Relaxed structures: Pnma BaCO3(001) on P-3m1 HfS2(0001)

2 cells of BaCO3(001) on 6 of HfS2(0001), with [100] along [1-100]; the film is strained by +2.3% and +0.2% in the plane and −1.6% along its normal. The learned potential PET-MAD placed the film on the substrate, for up to three pairs of terminations. DFT then relaxed up to 6 Å on each side of the interface, with the rest of the substrate held and the rest of the film rigid, and the same atoms of each slab alone.

The interface (20 Ba, 20 C, 24 Hf, 60 O and 48 S atoms), relaxed in r2SCAN+rVV10:
172
Lattice="0 6.287 0 -10.8895 0 0 0 0 57.6" pbc="T T F"
S -9.076 1.04 6.925
S -5.446 1.04 6.925
S -1.817 1.04 6.925
S -7.261 4.183 6.925
S -3.631 4.183 6.925
S -0.002 4.183 6.925
Hf -9.08 3.13 8.361
Hf -5.45 3.13 8.361
Hf -1.82 3.13 8.361
Hf -7.265 6.273 8.361
Hf -3.635 6.273 8.361
Hf -0.005 6.273 8.361
S -7.263 2.088 9.796
S -3.633 2.088 9.796
S -0.003 2.088 9.796
S -9.078 5.232 9.796
S -5.448 5.232 9.796
S -1.818 5.232 9.796
S -9.075 1.048 12.806
S -5.445 1.048 12.806
S -1.815 1.048 12.806
S -7.26 4.191 12.806
S -3.63 4.191 12.806
S 0 4.191 12.806
Hf -7.26 0 14.242
Hf -3.63 0 14.242
Hf 0 0 14.242
Hf -9.075 3.143 14.242
Hf -5.445 3.143 14.242
Hf -1.815 3.143 14.242
S -7.26 2.096 15.678
S -3.63 2.096 15.678
S 0 2.096 15.678
S -9.075 5.239 15.678
S -5.445 5.239 15.678
S -1.815 5.239 15.678
S -9.075 1.048 18.692
S -5.445 1.048 18.692
S -1.815 1.048 18.692
S -7.26 4.191 18.692
S -3.63 4.191 18.692
S 0 4.191 18.692
Hf -7.26 0 20.128
Hf -3.63 0 20.128
Hf 0 0 20.128
Hf -9.075 3.143 20.128
Hf -5.445 3.143 20.128
Hf -1.815 3.143 20.128
S -7.26 2.096 21.563
S -3.63 2.096 21.563
S 0 2.096 21.563
S -9.075 5.239 21.563
S -5.445 5.239 21.563
S -1.815 5.239 21.563
S -9.061 1.066 24.539
S -0.014 4.19 24.547
S -5.42 1.062 24.588
S -1.83 1.067 24.579
S -7.226 4.198 24.557
S -3.626 4.221 24.601
Hf -10.873 0.005 25.962
Hf -7.264 0.01 25.986
Hf -9.063 3.178 25.969
Hf -5.429 3.15 26.026
Hf -1.818 3.159 26.021
Hf -3.618 0.024 26.057
S -10.86 2.113 27.418
S -7.276 2.113 27.437
S -9.074 5.251 27.411
S -3.62 2.12 27.491
S -5.458 5.254 27.469
S -1.779 5.258 27.461
O -8.827 6.226 30.302
O -3.394 6.195 30.299
Ba -6.102 0.842 30.396
Ba -0.675 0.813 30.416
O -9.961 2.772 31.139
O -7.712 2.786 31.136
O -4.511 2.784 31.133
O -2.261 2.768 31.139
C -8.825 6.04 31.559
C -3.396 6.023 31.557
C -8.836 2.824 31.757
C -3.387 2.822 31.756
O -9.942 5.967 32.225
O -7.707 5.984 32.224
O -4.514 5.974 32.223
O -2.28 5.958 32.226
O -8.834 2.931 33.054
O -3.389 2.931 33.052
Ba -6.111 3.925 33.128
Ba -0.666 3.919 33.131
Ba -8.832 0.697 34.614
Ba -3.391 0.697 34.612
O -6.115 1.706 34.709
O -0.67 1.704 34.708
O -10.45 4.926 35.489
O -7.216 4.926 35.486
O -5.006 4.926 35.489
O -1.771 4.926 35.486
C -6.112 1.775 35.993
C -0.667 1.775 35.993
C -6.112 4.92 36.15
C -0.667 4.92 36.15
O -10.449 1.784 36.651
O -7.216 1.782 36.657
O -5.004 1.784 36.651
O -1.771 1.782 36.657
O -6.113 4.859 37.44
O -0.668 4.859 37.44
Ba -8.834 3.836 37.509
Ba -3.389 3.836 37.509
Ba -6.111 0.769 39.024
Ba -0.666 0.769 39.024
O -8.838 6.036 39.091
O -3.393 6.036 39.091
O -9.94 2.832 39.874
O -7.729 2.818 39.88
O -4.495 2.832 39.874
O -2.284 2.818 39.88
C -8.835 5.975 40.382
C -3.39 5.975 40.382
C -8.836 2.832 40.539
C -3.391 2.832 40.539
O -9.939 5.973 41.047
O -7.727 5.962 41.041
O -4.494 5.973 41.047
O -2.283 5.962 41.041
O -8.837 2.892 41.83
O -3.393 2.892 41.83
Ba -6.111 3.912 41.899
Ba -0.667 3.912 41.899
Ba -8.834 0.692 43.413
Ba -3.389 0.692 43.413
O -6.116 1.715 43.482
O -0.671 1.715 43.482
O -10.45 4.926 44.268
O -7.216 4.926 44.265
O -5.006 4.926 44.268
O -1.771 4.926 44.265
C -6.112 1.775 44.772
C -0.667 1.775 44.772
C -6.112 4.92 44.929
C -0.667 4.92 44.929
O -10.449 1.784 45.43
O -7.216 1.782 45.437
O -5.004 1.784 45.43
O -1.771 1.782 45.437
O -6.114 4.849 46.212
O -0.669 4.849 46.212
Ba -8.833 3.844 46.31
Ba -3.388 3.844 46.31
Ba -6.111 0.785 47.777
Ba -0.667 0.785 47.777
O -8.838 6.107 47.831
O -3.393 6.107 47.831
O -9.948 2.833 48.74
O -7.716 2.825 48.746
O -4.503 2.833 48.74
O -2.272 2.825 48.746
C -8.836 5.968 49.122
C -3.392 5.968 49.122
C -8.833 2.895 49.41
C -3.388 2.895 49.41
O -9.959 5.912 49.748
O -7.71 5.902 49.741
O -4.515 5.912 49.748
O -2.266 5.902 49.741
Ba -6.11 4.01 50.502
Ba -0.665 4.01 50.502
O -8.836 3.088 50.665
O -3.391 3.088 50.665

The strained slab of Pnma BaCO3(001) alone (20 Ba, 20 C and 60 O atoms), relaxed in r2SCAN+rVV10:
100
Lattice="0 6.287 0 -10.8895 0 0 0 0 33.6" pbc="T T F"
O -8.835 6.212 6.608
O -3.39 6.212 6.608
Ba -6.111 0.853 6.754
Ba -0.666 0.853 6.754
O -9.959 2.763 7.504
O -7.708 2.761 7.506
O -4.514 2.763 7.504
O -2.264 2.761 7.506
C -8.834 6.035 7.867
C -3.389 6.035 7.867
C -8.834 2.82 8.127
C -3.389 2.82 8.127
O -9.951 5.976 8.535
O -7.716 5.973 8.534
O -4.506 5.976 8.535
O -2.271 5.973 8.534
O -8.835 2.949 9.42
O -3.39 2.949 9.42
Ba -6.111 3.924 9.477
Ba -0.666 3.924 9.477
Ba -8.833 0.697 10.948
Ba -3.388 0.697 10.948
O -6.114 1.7 11.048
O -0.669 1.699 11.047
O -10.45 4.925 11.828
O -7.215 4.924 11.825
O -5.005 4.925 11.828
O -1.77 4.924 11.825
C -6.111 1.773 12.332
C -0.666 1.773 12.332
C -6.111 4.919 12.489
C -0.666 4.919 12.489
O -10.448 1.783 12.991
O -7.215 1.781 12.997
O -5.003 1.783 12.991
O -1.77 1.781 12.997
Ba -8.833 3.835 13.849
Ba -3.388 3.835 13.849
O -6.112 4.857 13.78
O -0.667 4.857 13.78
Ba -6.11 0.768 15.363
Ba -0.665 0.768 15.363
O -8.837 6.034 15.431
O -3.392 6.034 15.431
O -9.939 2.831 16.213
O -7.728 2.817 16.219
O -4.494 2.831 16.213
O -2.283 2.817 16.219
C -8.834 5.974 16.721
C -3.389 5.974 16.721
C -8.835 2.83 16.879
C -3.39 2.83 16.879
O -9.938 5.972 17.386
O -7.727 5.96 17.38
O -4.493 5.972 17.386
O -2.282 5.96 17.38
O -8.837 2.89 18.169
O -3.392 2.89 18.169
Ba -6.111 3.911 18.238
Ba -0.666 3.911 18.238
Ba -8.833 0.691 19.752
Ba -3.388 0.691 19.752
O -6.115 1.713 19.821
O -0.67 1.713 19.821
O -10.45 4.925 20.607
O -7.215 4.924 20.604
O -5.005 4.925 20.607
O -1.77 4.924 20.604
C -6.111 1.773 21.111
C -0.666 1.773 21.111
C -6.111 4.919 21.268
C -0.666 4.919 21.268
O -10.448 1.783 21.77
O -7.215 1.781 21.776
O -5.003 1.783 21.77
O -1.77 1.781 21.776
Ba -8.832 3.843 22.649
Ba -3.387 3.843 22.649
O -6.113 4.847 22.552
O -0.668 4.847 22.552
Ba -6.11 0.784 24.116
Ba -0.666 0.784 24.116
O -8.837 6.106 24.171
O -3.392 6.106 24.171
O -9.947 2.832 25.079
O -7.715 2.823 25.086
O -4.502 2.832 25.079
O -2.271 2.823 25.086
C -8.835 5.967 25.461
C -3.391 5.967 25.461
C -8.832 2.894 25.749
C -3.387 2.894 25.749
O -9.958 5.91 26.087
O -7.709 5.901 26.081
O -4.514 5.91 26.087
O -2.265 5.901 26.081
Ba -6.109 4.008 26.841
Ba -0.664 4.008 26.841
O -8.835 3.087 27.004
O -3.39 3.087 27.004
